Relaxed point defects in GaBeSiN3 (P21)

Each is one defect in a periodic cell, named by the atoms that it adds and removes. Nearby atoms may have rearranged, and its site needn't be the most stable one. Unless it was free, the lattice is the bulk crystal's, which may come from another functional.

Be in place of one N atom (Be17Ga16N47Si16, charge +2, atomic moments summing to 0.7 μB), loosely relaxed in r2SCAN:
96
Lattice="0 9.6959 0 -4.4638 4.8479 -7.7482 -7.4422 4.8479 7.7464" pbc="T T T"
Ga -4.165 7.343 -6.91
Ga -4.456 12.088 -6.885
N -4.459 9.238 -6.752
N -4.465 14.059 -6.75
Si -5.983 14.491 -5.984
N -5.797 6.577 -5.858
Si -5.931 9.723 -5.939
N -5.94 11.464 -5.899
Be -4.527 6.172 -4.903
N -2.962 4.186 -4.275
N -5.989 9.118 -4.299
N -2.921 9.084 -4.271
Be -5.953 12.063 -4.269
N -5.956 13.966 -4.317
Be -6.101 7.382 -4.205
Si -2.927 7.352 -4.175
Si -2.967 12.061 -4.239
Si -7.461 9.701 -3.489
Be -4.478 9.689 -3.456
N -7.464 11.475 -3.49
Si -7.449 14.543 -3.496
N -7.488 16.329 -3.482
Be -4.465 4.599 -3.39
N -4.473 6.713 -3.406
N -4.431 11.527 -3.422
N -1.482 4.205 -1.893
N -7.436 9.05 -1.888
N -4.474 9.039 -1.851
N -1.47 9.046 -1.882
N -7.417 13.905 -1.901
Be -1.471 2.462 -1.812
N -4.463 4.163 -1.809
Be -7.453 7.316 -1.812
Si -4.491 7.315 -1.758
Be -1.48 7.313 -1.802
Si -4.459 12.125 -1.768
Be -7.421 12.158 -1.839
N -5.947 6.797 -0.976
N -3.011 6.797 -0.983
N -5.931 11.636 -0.988
N -2.977 11.64 -0.954
N -8.933 11.653 -1.046
N -8.967 16.504 -0.997
Ga -2.955 4.866 -0.891
Ga -8.927 9.734 -0.928
Ga -5.974 9.72 -0.887
Ga -2.964 9.719 -0.924
Ga -8.915 14.573 -0.927
Ga -5.967 14.565 -0.874
Ga -9.022 12.179 0.825
Ga -2.938 2.447 0.909
Ga -8.916 7.265 0.87
Ga -5.953 7.308 0.906
Ga -2.991 7.27 0.896
Ga -5.971 12.14 0.889
N -2.918 4.364 0.978
N -8.936 9.23 0.968
N -6.001 9.238 0.996
N -2.958 9.217 0.952
N -8.892 14.112 0.958
N -5.971 14.064 0.994
Be -4.472 4.873 1.82
Be -10.395 9.345 1.789
Si -7.467 9.746 1.806
Be -4.49 9.735 1.818
N -7.522 11.485 1.827
Be -10.395 14.604 1.8
Si -7.429 14.581 1.806
N -7.438 6.623 1.851
N -4.471 6.621 1.869
N -4.454 11.478 1.87
N -10.418 16.345 1.881
N -7.486 9.113 3.429
N -7.465 13.958 3.436
N -4.431 4.201 3.462
Be -7.435 7.267 3.46
Si -4.456 7.263 3.473
N -4.416 9.048 3.451
Be -7.443 12.124 3.452
Si -4.481 12.122 3.477
Be -5.948 4.842 4.255
N -8.954 6.628 4.284
N -5.923 6.686 4.266
Si -8.923 9.684 4.255
Be -5.952 9.69 4.257
N -8.96 11.469 4.26
N -5.938 11.534 4.278
Si -8.892 14.552 4.265
N -5.959 4.197 5.877
Si -5.94 7.311 5.886
N -5.951 9.047 5.869
Si -5.962 12.159 5.914
N -7.402 6.8 6.723
N -7.424 11.639 6.738
Ga -7.436 9.708 6.838
Ga -7.432 14.582 6.834

Be in place of one N atom (Be17Ga16N47Si16, charge +4, atomic moments summing to 0.4 μB), loosely relaxed in r2SCAN:
96
Lattice="0 9.6959 0 -4.4638 4.8479 -7.7482 -7.4422 4.8479 7.7464" pbc="T T T"
Ga -4.391 7.321 -6.919
Ga -4.426 12.197 -6.885
N -4.446 14.116 -6.757
N -4.449 9.256 -6.738
Si -5.93 9.869 -5.991
Si -5.922 14.591 -6.001
N -5.927 11.581 -5.915
N -5.875 6.687 -5.793
Be -5.361 7.839 -4.587
N -2.908 4.177 -4.282
Si -2.869 7.077 -4.255
N -5.914 9.31 -4.324
Be -5.966 12.092 -4.27
Si -2.942 12.087 -4.267
N -5.973 14.117 -4.281
Be -5.99 6.128 -4.071
Be -4.38 4.57 -3.463
N -4.46 6.846 -3.508
Si -7.455 9.72 -3.483
N -7.459 11.498 -3.477
N -4.426 11.605 -3.419
Si -7.571 14.451 -3.422
N -7.491 16.222 -3.42
Be -4.753 9.958 -3.278
N -1.464 4.202 -1.87
N -7.396 9.06 -1.898
N -4.447 9.122 -1.886
N -1.461 9.054 -1.888
Be -1.471 2.483 -1.774
N -4.443 4.224 -1.842
Be -7.418 7.313 -1.804
Be -1.455 7.31 -1.806
Si -4.46 7.388 -1.797
Be -7.421 12.145 -1.79
N -7.422 13.865 -1.84
Si -4.438 12.193 -1.747
N -5.903 6.829 -1.014
N -2.998 6.86 -1.009
N -8.94 11.652 -0.973
N -5.901 11.662 -0.975
N -8.936 16.513 -0.965
Ga -2.945 4.927 -0.908
Ga -8.893 9.729 -0.904
Ga -5.964 9.748 -0.852
Ga -2.943 9.784 -0.914
N -2.963 11.696 -0.939
Ga -8.908 14.591 -0.904
Ga -5.944 14.596 -0.889
Ga -2.958 2.513 0.94
Ga -8.887 7.334 0.894
Ga -5.926 7.307 0.885
Ga -2.994 7.354 0.878
Ga -8.871 12.155 0.883
Ga -5.911 12.163 0.908
N -2.898 4.438 0.968
N -8.873 9.249 0.976
N -5.945 9.231 0.995
N -2.916 9.286 0.957
N -8.896 14.09 0.99
N -5.953 14.088 0.981
Be -10.379 14.723 1.483
Be -4.446 4.903 1.805
Be -10.366 9.713 1.797
Si -7.405 9.744 1.812
Be -4.456 9.756 1.812
Si -7.405 14.602 1.794
N -7.413 6.632 1.854
N -4.448 6.635 1.864
N -10.387 11.5 1.864
N -7.402 11.478 1.865
N -4.426 11.49 1.891
N -10.407 16.331 1.869
Be -7.372 7.281 3.447
N -7.439 9.094 3.438
N -7.42 13.94 3.422
N -4.382 4.192 3.459
Si -4.465 7.246 3.471
N -4.453 9.016 3.451
Be -7.371 12.091 3.469
Si -4.433 12.101 3.499
Be -5.871 4.844 4.282
N -8.944 6.62 4.28
N -5.906 6.667 4.302
Si -8.875 9.634 4.265
Be -5.95 9.686 4.267
N -8.909 11.425 4.309
N -5.894 11.53 4.305
Si -8.685 14.611 4.345
N -5.927 4.202 5.883
Si -5.922 7.314 5.927
N -5.934 9.049 5.89
Si -5.925 12.163 5.932
N -7.402 6.805 6.746
Ga -7.424 9.744 6.814
N -7.398 11.665 6.756
Ga -7.385 14.581 6.857

Be in place of one N atom (Be17Ga16N47Si16, charge -2, atomic moments summing to 0.6 μB), loosely relaxed in r2SCAN:
96
Lattice="0 9.6959 0 -4.4638 4.8479 -7.7482 -7.4422 4.8479 7.7464" pbc="T T T"
Ga -4.458 12.144 -6.872
Ga -4.407 7.295 -6.842
N -4.494 14.058 -6.777
N -4.577 9.211 -6.74
Si -5.937 14.588 -5.958
N -5.942 6.623 -5.91
Si -6.004 9.734 -5.936
N -5.956 11.468 -5.899
Si -2.982 7.227 -4.257
Be -5.959 7.252 -4.284
N -5.991 9.111 -4.304
Be -5.954 12.108 -4.279
N -5.965 13.952 -4.337
N -2.94 4.186 -4.243
N -2.985 9.02 -4.221
Si -2.973 12.113 -4.228
Be -4.468 4.833 -3.467
Si -7.445 9.691 -3.481
N -7.466 11.467 -3.488
Si -7.429 14.527 -3.526
N -7.461 16.31 -3.509
N -4.451 6.674 -3.43
Be -4.478 9.671 -3.44
N -4.446 11.529 -3.421
N -7.412 13.879 -1.951
N -1.467 4.211 -1.863
Be -7.439 7.324 -1.851
N -1.48 9.048 -1.882
N -7.409 9.062 -1.888
Be -1.467 2.467 -1.812
N -4.48 4.205 -1.843
Si -4.479 7.3 -1.802
Be -1.475 7.301 -1.823
N -4.481 9.038 -1.833
Be -7.459 12.146 -1.819
Si -4.48 12.17 -1.797
N -8.931 16.597 -1.115
N -5.937 6.79 -0.991
N -3.007 6.808 -0.973
N -8.947 11.573 -1.014
N -5.933 11.658 -0.98
N -3.009 11.662 -0.974
Ga -8.934 14.608 -0.986
Ga -2.968 4.876 -0.9
Ga -8.923 9.665 -0.871
Ga -5.966 9.739 -0.879
Ga -2.965 9.731 -0.92
Ga -6.008 14.553 -0.859
Ga -2.99 2.452 0.902
Ga -5.923 7.308 0.889
Ga -2.98 7.318 0.897
Ga -8.963 12.212 0.897
Ga -5.995 12.154 0.916
Ga -8.899 16.732 0.868
N -2.978 4.381 0.977
N -8.904 9.106 0.976
N -5.967 9.226 0.983
N -2.94 9.243 0.956
N -5.894 14.074 1.024
Be -9.052 14.212 0.951
Be -4.456 4.877 1.815
Be -10.402 9.671 1.819
Si -7.469 9.685 1.792
Be -4.479 9.739 1.806
N -4.444 6.627 1.875
N -7.33 6.699 1.94
N -10.449 11.374 1.922
N -7.453 11.406 1.854
N -4.479 11.475 1.873
Si -7.381 14.615 1.864
N -10.489 16.329 1.928
Be -10.696 14.605 1.971
N -4.417 9.042 3.431
N -7.484 9.111 3.442
Be -7.439 12.104 3.449
N -4.416 4.192 3.48
Be -7.408 7.297 3.493
Si -4.457 7.26 3.48
Si -4.464 12.108 3.481
N -7.4 13.953 3.526
Be -5.972 9.682 4.227
Si -8.911 14.519 4.235
Be -5.943 4.845 4.298
N -5.901 6.676 4.3
Si -8.923 9.684 4.27
N -8.973 11.465 4.293
N -5.935 11.535 4.271
N -8.967 16.305 4.288
N -5.98 9.025 5.771
N -5.971 4.215 5.893
Si -5.919 7.302 5.929
Si -5.951 12.182 5.897
N -7.397 11.635 6.746
N -7.403 6.813 6.759
Ga -7.445 14.586 6.844
Ga -7.375 9.698 6.867

Be in place of one Ga atom (Be17Ga15N48Si16, charge -1), loosely relaxed in r2SCAN:
96
Lattice="0 9.6959 0 -4.4638 4.8479 -7.7482 -7.4422 4.8479 7.7464" pbc="T T T"
Ga -4.46 12.132 -6.865
Be -4.461 7.305 -6.795
N -4.479 14.041 -6.761
N -4.486 9.098 -6.74
N -5.842 6.653 -5.956
Si -5.919 9.682 -5.951
Si -5.912 14.622 -5.954
N -5.938 11.433 -5.901
N -2.941 4.192 -4.285
Be -5.923 7.252 -4.319
Si -3.005 7.254 -4.304
N -2.941 9.04 -4.272
N -5.979 9.1 -4.301
Be -5.947 12.098 -4.29
Si -2.973 12.103 -4.26
N -5.975 13.963 -4.321
Be -4.461 4.833 -3.479
Si -7.437 9.68 -3.5
Be -4.46 9.675 -3.478
N -7.477 11.463 -3.474
Si -7.435 14.53 -3.506
N -7.472 16.311 -3.487
N -4.44 6.675 -3.441
N -4.436 11.53 -3.443
N -4.466 4.195 -1.855
N -1.48 4.203 -1.889
N -7.432 9.048 -1.888
N -4.466 9.041 -1.853
N -1.462 9.052 -1.875
N -7.428 13.899 -1.894
Be -1.463 2.46 -1.781
Be -7.436 7.305 -1.83
Si -4.464 7.305 -1.816
Be -1.48 7.299 -1.825
Be -7.443 12.152 -1.821
Si -4.463 12.154 -1.811
N -5.929 6.798 -0.993
N -3.009 6.807 -0.968
N -5.93 11.646 -0.996
N -3.009 11.65 -0.976
N -8.953 11.653 -0.98
N -8.961 16.502 -0.98
Ga -2.962 4.874 -0.9
Ga -8.926 9.726 -0.911
Ga -5.958 9.72 -0.895
Ga -2.959 9.722 -0.903
Ga -8.922 14.568 -0.91
Ga -5.957 14.566 -0.895
Ga -2.921 2.443 0.903
Ga -8.948 7.3 0.901
Ga -5.948 7.296 0.892
Ga -2.971 7.303 0.916
Ga -9.009 12.14 0.902
Ga -5.949 12.142 0.89
N -2.947 4.376 0.972
N -8.903 9.233 0.967
N -5.978 9.225 0.989
N -2.931 9.24 0.976
N -8.897 14.075 0.964
N -5.976 14.071 0.988
Be -4.46 4.878 1.816
Si -7.446 9.737 1.806
Be -4.458 9.734 1.817
Be -10.455 9.772 1.799
N -10.538 11.514 1.827
N -7.457 11.472 1.839
Be -10.448 14.536 1.81
Si -7.445 14.575 1.804
N -7.44 6.618 1.851
N -4.476 6.628 1.889
N -4.459 11.479 1.874
N -10.43 16.301 1.881
N -7.473 9.107 3.436
N -7.473 13.952 3.436
N -4.43 4.194 3.469
Be -7.446 7.253 3.48
Si -4.473 7.257 3.504
N -4.43 9.04 3.467
Be -7.457 12.105 3.462
Si -4.461 12.107 3.484
Be -5.961 4.831 4.281
N -5.937 6.681 4.321
Si -8.936 9.685 4.252
Be -5.957 9.679 4.278
N -8.983 11.466 4.252
N -5.927 11.533 4.298
Si -8.932 14.525 4.26
N -8.964 16.31 4.282
N -5.972 4.193 5.901
N -5.956 9.042 5.887
Si -5.972 12.149 5.938
Si -5.983 7.304 5.975
N -7.422 11.607 6.754
N -7.411 6.845 6.861
Ga -7.445 9.649 6.907
Ga -7.443 14.631 6.888

Be in place of one Si atom (Be17Ga16N48Si15, charge -2), loosely relaxed in r2SCAN:
96
Lattice="0 9.6959 0 -4.4638 4.8479 -7.7482 -7.4422 4.8479 7.7464" pbc="T T T"
Ga -4.447 7.293 -6.86
Ga -4.445 12.142 -6.859
N -4.49 9.221 -6.764
N -4.496 14.065 -6.763
N -5.948 6.619 -5.901
Si -5.95 9.731 -5.945
N -5.949 11.466 -5.901
Si -5.948 14.577 -5.945
N -2.944 4.188 -4.275
Si -2.967 7.248 -4.258
Be -5.954 7.251 -4.278
N -2.937 9.036 -4.28
N -5.983 9.104 -4.315
Be -5.955 12.102 -4.276
Si -2.974 12.109 -4.259
N -5.981 13.954 -4.311
Be -4.448 4.827 -3.481
Si -7.444 9.68 -3.486
Be -4.461 9.678 -3.476
N -7.472 11.462 -3.476
Si -7.449 14.526 -3.495
N -7.474 16.31 -3.474
N -4.44 6.681 -3.444
N -4.442 11.53 -3.445
N -4.473 4.195 -1.857
N -1.487 4.2 -1.885
N -7.43 9.048 -1.888
N -4.473 9.045 -1.87
N -1.478 9.047 -1.888
N -7.43 13.898 -1.885
Be -1.485 2.461 -1.829
Be -7.439 7.305 -1.814
Si -4.479 7.311 -1.812
Be -1.482 7.299 -1.836
Be -7.439 12.148 -1.814
Si -4.48 12.153 -1.81
N -5.931 6.793 -0.992
N -3.013 6.809 -0.974
N -5.933 11.647 -0.999
N -8.955 11.653 -0.979
N -3.013 11.65 -0.976
N -8.958 16.497 -0.971
Ga -2.966 4.879 -0.919
Ga -8.912 9.712 -0.852
Ga -2.973 9.718 -0.909
Ga -8.922 14.571 -0.891
Ga -5.96 14.567 -0.877
Ga -5.967 9.71 -0.844
Ga -2.995 2.452 0.9
Ga -2.998 7.304 0.905
Ga -8.921 7.372 0.92
Ga -5.967 7.37 0.91
Ga -8.896 12.099 0.928
Ga -5.99 12.094 0.919
N -2.945 4.383 0.964
N -8.938 9.248 0.973
N -5.94 9.244 0.982
N -2.936 9.229 0.965
N -8.901 14.067 0.973
N -5.972 14.06 0.991
Be -4.483 4.88 1.814
Be -10.373 9.72 1.794
Be -7.435 9.75 1.826
Be -4.517 9.723 1.796
Be -10.404 14.574 1.811
Si -7.438 14.581 1.806
N -7.438 6.616 1.851
N -4.48 6.618 1.882
N -10.437 11.474 1.884
N -7.439 11.472 1.879
N -4.463 11.476 1.883
N -10.423 16.312 1.884
Be -7.44 12.074 3.433
N -7.467 13.969 3.445
N -4.425 4.191 3.465
Be -7.437 7.327 3.455
Si -4.465 7.256 3.488
N -4.421 9.031 3.466
N -7.456 9.081 3.461
Si -4.468 12.101 3.487
Si -8.881 9.659 4.213
Be -6.009 9.654 4.226
Si -8.926 14.534 4.248
Be -5.956 4.837 4.272
N -5.914 6.677 4.308
N -8.972 11.457 4.282
N -5.918 11.531 4.305
N -8.981 16.309 4.284
N -5.951 4.195 5.881
Si -5.945 7.305 5.937
N -5.95 9.039 5.898
Si -5.946 12.155 5.931
N -7.417 6.792 6.751
Ga -7.447 9.714 6.837
N -7.416 11.644 6.751
Ga -7.436 14.558 6.85

Be in place of one Si atom (Be17Ga16N48Si15, charge -1, atomic moments summing to 0.8 μB), loosely relaxed in r2SCAN:
96
Lattice="0 9.6959 0 -4.4638 4.8479 -7.7482 -7.4422 4.8479 7.7464" pbc="T T T"
Ga -4.454 7.298 -6.86
Ga -4.451 12.14 -6.86
N -4.488 9.224 -6.763
N -4.489 14.066 -6.762
N -5.952 6.621 -5.899
Si -5.951 9.732 -5.944
N -5.95 11.468 -5.899
Si -5.948 14.58 -5.942
N -2.947 4.192 -4.275
Be -5.954 7.257 -4.277
Si -2.972 7.256 -4.254
N -2.938 9.041 -4.28
N -5.983 9.105 -4.314
Be -5.955 12.105 -4.276
Si -2.975 12.109 -4.255
N -5.982 13.955 -4.311
Be -4.455 4.831 -3.477
Si -7.442 9.683 -3.491
Be -4.463 9.681 -3.478
N -7.475 11.465 -3.476
Si -7.447 14.528 -3.497
N -7.479 16.312 -3.477
N -4.441 6.682 -3.445
N -4.441 11.531 -3.447
N -4.472 4.196 -1.857
N -1.485 4.2 -1.886
N -7.427 9.049 -1.888
N -4.469 9.045 -1.87
N -1.476 9.046 -1.888
N -7.432 13.9 -1.887
Be -1.486 2.46 -1.828
Be -7.436 7.307 -1.817
Si -4.476 7.311 -1.813
Be -1.484 7.3 -1.831
Be -7.438 12.155 -1.821
Si -4.476 12.156 -1.813
N -5.931 6.794 -0.993
N -3.012 6.807 -0.976
N -5.933 11.645 -1.006
N -3.013 11.65 -0.977
N -8.953 11.659 -0.976
N -8.955 16.506 -0.969
Ga -2.966 4.878 -0.915
Ga -8.9 9.73 -0.881
Ga -5.956 9.71 -0.855
Ga -2.97 9.718 -0.909
Ga -8.92 14.574 -0.895
Ga -5.959 14.567 -0.881
Ga -2.996 2.451 0.896
Ga -8.911 7.343 0.926
Ga -2.996 7.3 0.901
Ga -5.959 7.355 0.903
Ga -8.911 12.117 0.922
Ga -5.987 12.096 0.893
N -2.946 4.379 0.966
N -8.971 9.24 0.962
N -5.95 9.234 0.978
N -2.934 9.226 0.965
N -8.901 14.069 0.972
N -5.976 14.051 0.989
Be -4.477 4.876 1.815
Be -10.395 9.735 1.825
Be -4.501 9.723 1.802
Be -10.409 14.576 1.814
Si -7.434 14.574 1.808
N -7.432 6.611 1.855
N -4.48 6.614 1.881
Be -7.328 9.766 1.863
N -7.443 11.447 1.868
N -10.437 11.477 1.886
N -4.476 11.468 1.88
N -10.423 16.32 1.883
Be -7.466 12.075 3.449
N -7.469 13.955 3.444
N -4.427 4.189 3.468
Be -7.447 7.307 3.467
Si -4.467 7.255 3.487
N -4.426 9.033 3.464
N -7.47 9.067 3.456
Si -4.472 12.102 3.486
Si -8.896 9.663 4.221
Be -5.983 9.665 4.23
Be -5.948 4.836 4.271
N -5.917 6.672 4.309
N -8.972 11.459 4.277
N -5.924 11.524 4.303
Si -8.928 14.532 4.25
N -8.976 16.308 4.281
N -5.948 4.194 5.894
Si -5.951 7.307 5.935
N -5.953 9.042 5.891
Si -5.951 12.152 5.934
N -7.417 6.795 6.753
Ga -7.449 9.716 6.84
N -7.417 11.645 6.752
Ga -7.442 14.564 6.852

Ga in place of one N atom (Be16Ga17N47Si16, charge +2), loosely relaxed in r2SCAN:
96
Lattice="0 9.6959 0 -4.4638 4.8479 -7.7482 -7.4422 4.8479 7.7464" pbc="T T T"
Ga -4.454 7.447 -7.066
Ga -4.545 12.07 -6.904
N -4.482 9.317 -6.759
N -4.408 14.103 -6.706
N -5.827 6.659 -5.918
Si -5.974 9.745 -5.909
N -5.967 11.486 -5.868
Si -5.927 14.609 -5.907
N -2.951 8.998 -4.277
N -5.985 9.109 -4.289
Be -5.971 12.113 -4.252
N -5.971 13.973 -4.291
N -2.951 4.098 -4.174
Be -5.936 7.281 -4.245
Si -3.009 7.198 -4.074
Si -2.997 12.018 -4.112
Si -7.453 9.697 -3.487
N -7.472 11.478 -3.494
Si -7.446 14.55 -3.497
N -7.477 16.33 -3.49
Be -4.508 4.821 -3.404
Be -4.507 9.652 -3.431
N -4.473 11.487 -3.391
N -4.501 6.671 -3.326
N -1.495 9.034 -1.856
N -7.445 9.061 -1.875
Be -7.432 12.166 -1.864
N -7.432 13.914 -1.893
Be -1.516 2.45 -1.826
N -4.489 4.19 -1.812
N -1.5 4.192 -1.844
Be -7.432 7.326 -1.833
Be -1.504 7.308 -1.766
N -4.486 9.045 -1.807
Si -4.496 12.154 -1.762
Si -4.506 7.316 -1.722
N -8.944 11.669 -1.109
N -5.965 11.657 -0.971
N -3.017 11.658 -0.957
Ga -8.929 14.605 -0.975
N -8.973 16.527 -1.017
Ga -2.991 4.881 -0.867
N -5.976 6.81 -0.937
N -3.023 6.811 -0.924
Ga -8.939 9.749 -0.936
Ga -5.983 9.741 -0.877
Ga -2.979 9.739 -0.886
Ga -5.979 14.578 -0.866
Ga -8.975 12.291 0.691
Ga -8.873 7.204 0.827
Ga -2.973 2.454 0.918
Ga -5.958 7.326 0.923
Ga -3.003 7.332 0.93
Ga -5.99 12.148 0.906
N -2.947 4.38 0.999
N -9.002 9.252 1.015
N -6.033 9.256 1.011
N -2.911 9.265 0.994
N -5.996 14.07 1.008
N -8.926 14.177 0.951
Be -4.478 4.886 1.828
Si -7.486 9.758 1.836
Be -4.483 9.756 1.841
Ga -10.468 10.75 1.769
N -7.583 11.502 1.825
Be -10.431 14.567 1.831
Si -7.436 14.587 1.827
N -7.448 6.63 1.872
N -4.483 6.638 1.876
Be -10.401 8.604 1.91
N -4.489 11.487 1.881
N -10.441 16.521 1.904
N -7.485 13.941 3.443
N -4.438 4.209 3.475
Be -7.459 7.259 3.473
Si -4.463 7.272 3.477
N -7.503 9.12 3.452
N -4.433 9.056 3.466
Be -7.489 12.119 3.484
Si -4.471 12.127 3.487
N -5.943 6.69 4.245
Be -5.956 4.848 4.251
Si -8.937 9.67 4.31
Be -5.958 9.701 4.254
N -5.945 11.544 4.286
Si -8.932 14.486 4.273
N -8.973 16.257 4.289
N -8.949 11.454 4.385
N -5.974 4.219 5.879
Si -5.973 7.318 5.852
N -5.975 9.056 5.873
Si -5.975 12.188 5.906
N -7.46 6.806 6.631
Ga -7.456 9.754 6.813
N -7.42 11.669 6.752
Ga -7.455 14.59 6.831

Ga in place of one N atom (Be16Ga17N47Si16, charge +4), loosely relaxed in r2SCAN:
96
Lattice="0 9.6959 0 -4.4638 4.8479 -7.7482 -7.4422 4.8479 7.7464" pbc="T T T"
Ga -4.466 12.232 -7.03
Ga -4.475 7.203 -6.898
N -4.537 9.15 -6.845
N -4.46 14.092 -6.771
Si -6.001 9.613 -6.005
N -5.946 6.6 -5.9
N -5.852 11.401 -5.884
Si -5.942 14.568 -5.943
Be -4.499 11.079 -5.031
N -2.881 4.226 -4.302
Be -5.933 7.204 -4.278
N -5.931 9.099 -4.339
N -5.977 13.942 -4.31
Si -2.937 7.184 -4.241
N -2.888 8.984 -4.244
Be -6.097 12.215 -4.233
Si -2.814 12.201 -4.199
Be -4.45 4.822 -3.483
Si -7.411 9.671 -3.502
N -7.455 11.46 -3.486
N -4.359 11.543 -3.506
Si -7.441 14.532 -3.498
N -7.451 16.303 -3.475
N -4.406 6.651 -3.447
Be -4.432 9.465 -3.432
N -4.452 4.161 -1.892
N -1.473 4.166 -1.922
N -7.4 9.027 -1.904
N -1.444 9.025 -1.884
N -7.416 13.875 -1.879
Be -1.45 2.439 -1.811
Be -7.388 7.287 -1.839
Si -4.434 7.261 -1.804
Be -1.461 7.286 -1.846
N -4.434 8.995 -1.848
Be -7.408 12.136 -1.831
Si -4.445 12.131 -1.822
N -5.903 6.77 -1
N -2.96 6.769 -0.978
N -5.904 11.618 -1.028
N -2.982 11.619 -1.013
N -8.93 11.651 -1.002
Ga -8.921 14.551 -0.988
N -8.954 16.46 -0.954
Ga -2.955 4.846 -0.95
Ga -8.879 9.707 -0.927
Ga -5.931 9.694 -0.909
Ga -2.937 9.693 -0.906
Ga -5.928 14.554 -0.926
Ga -2.985 2.396 0.868
N -2.969 4.34 0.927
Ga -8.908 7.328 0.87
Ga -5.903 7.3 0.857
Ga -2.973 7.278 0.881
Ga -8.907 12.047 0.854
Ga -5.907 12.092 0.86
N -8.879 9.226 0.959
N -5.955 9.21 0.973
N -2.914 9.19 0.963
N -5.948 14.03 0.958
Ga -10.186 14.362 1.622
Be -4.411 4.859 1.808
N -7.433 6.601 1.834
Be -10.385 9.723 1.792
Si -7.404 9.721 1.795
Be -4.447 9.705 1.813
N -7.414 11.474 1.832
N -4.444 6.598 1.87
N -4.451 11.443 1.868
N -10.409 11.492 1.862
Si -7.175 14.632 1.939
N -10.483 16.34 1.916
N -4.388 4.183 3.446
N -7.43 9.095 3.422
N -7.446 13.915 3.443
Be -7.387 7.268 3.491
Si -4.447 7.253 3.476
N -4.41 9.026 3.458
Be -7.4 12.071 3.465
Si -4.43 12.09 3.469
Si -8.871 9.693 4.243
Be -5.914 9.674 4.232
Be -5.847 4.826 4.299
N -8.888 6.602 4.269
N -5.894 6.652 4.286
N -8.915 11.453 4.264
N -5.891 11.513 4.28
Si -8.881 14.518 4.284
N -5.917 4.17 5.884
Si -5.941 7.288 5.91
N -5.951 9.02 5.863
Si -5.93 12.134 5.898
N -7.395 6.779 6.727
N -7.398 11.611 6.699
Ga -7.457 9.692 6.777
Ga -7.41 14.569 6.819

Ga in place of one N atom (Be16Ga17N47Si16, charge -2), loosely relaxed in r2SCAN:
96
Lattice="0 9.6959 0 -4.4638 4.8479 -7.7482 -7.4422 4.8479 7.7464" pbc="T T T"
Ga -4.49 12.157 -6.861
Ga -4.391 7.322 -6.817
N -4.493 14.068 -6.781
N -4.62 9.224 -6.718
Si -5.926 14.597 -5.961
N -5.935 6.631 -5.899
Si -6.023 9.739 -5.911
N -5.975 11.473 -5.88
Be -5.951 7.255 -4.272
N -5.993 9.107 -4.283
Be -5.95 12.106 -4.267
N -5.94 13.951 -4.349
N -2.939 4.202 -4.201
Si -2.983 7.234 -4.235
N -3.011 9.023 -4.166
Si -2.995 12.137 -4.187
Si -7.401 14.519 -3.556
Si -7.439 9.684 -3.465
N -7.464 11.458 -3.478
N -7.457 16.301 -3.497
Be -4.462 4.841 -3.444
N -4.452 6.672 -3.411
Be -4.481 9.666 -3.41
N -4.458 11.531 -3.385
N -7.363 13.853 -2
N -7.392 9.047 -1.875
N -1.476 9.054 -1.87
Be -1.463 2.474 -1.793
N -4.48 4.206 -1.817
N -1.454 4.216 -1.837
Be -7.421 7.321 -1.837
Si -4.479 7.296 -1.785
Be -1.472 7.306 -1.807
N -4.485 9.034 -1.803
Be -7.45 12.128 -1.82
Si -4.483 12.172 -1.769
Ga -8.88 14.638 -1.143
N -8.93 16.603 -1.094
N -5.939 6.778 -0.977
N -3.006 6.808 -0.957
N -8.939 11.517 -1.037
N -5.937 11.656 -0.951
N -3.006 11.665 -0.954
Ga -2.965 4.876 -0.88
Ga -8.916 9.611 -0.878
Ga -5.963 9.736 -0.853
Ga -2.962 9.734 -0.91
Ga -6.016 14.539 -0.834
Ga -2.988 2.456 0.921
Ga -5.923 7.298 0.895
Ga -2.987 7.325 0.91
Ga -8.937 11.978 0.882
Ga -5.994 12.158 0.941
Ga -9.129 14.13 0.928
Ga -8.944 16.737 0.915
N -2.985 4.381 0.995
N -8.899 9.111 0.991
N -5.957 9.208 1.001
N -2.936 9.249 0.965
N -5.836 14.073 1.056
Be -4.426 4.877 1.837
Si -7.451 9.646 1.82
Be -4.471 9.736 1.815
N -4.446 6.625 1.888
N -7.338 6.693 1.943
Be -10.424 9.654 1.855
N -7.42 11.361 1.895
N -4.476 11.47 1.89
Si -7.296 14.617 1.909
N -10.464 11.345 1.955
Be -10.725 14.676 2.007
N -10.545 16.413 1.976
N -4.408 9.035 3.432
N -4.411 4.184 3.504
Be -7.42 7.284 3.511
Si -4.455 7.252 3.491
N -7.488 9.086 3.465
Be -7.439 12.09 3.473
Si -4.46 12.1 3.498
N -7.39 13.948 3.55
Be -5.976 9.666 4.228
Si -8.922 14.521 4.242
Be -5.933 4.836 4.323
N -5.904 6.667 4.305
Si -8.918 9.688 4.298
N -8.964 11.47 4.309
N -5.931 11.521 4.289
N -8.974 16.309 4.302
N -5.975 9.014 5.764
N -5.977 4.201 5.905
Si -5.914 7.287 5.936
Si -5.961 12.173 5.912
N -7.393 6.821 6.777
N -7.4 11.631 6.763
Ga -7.351 9.694 6.902
Ga -7.443 14.595 6.853
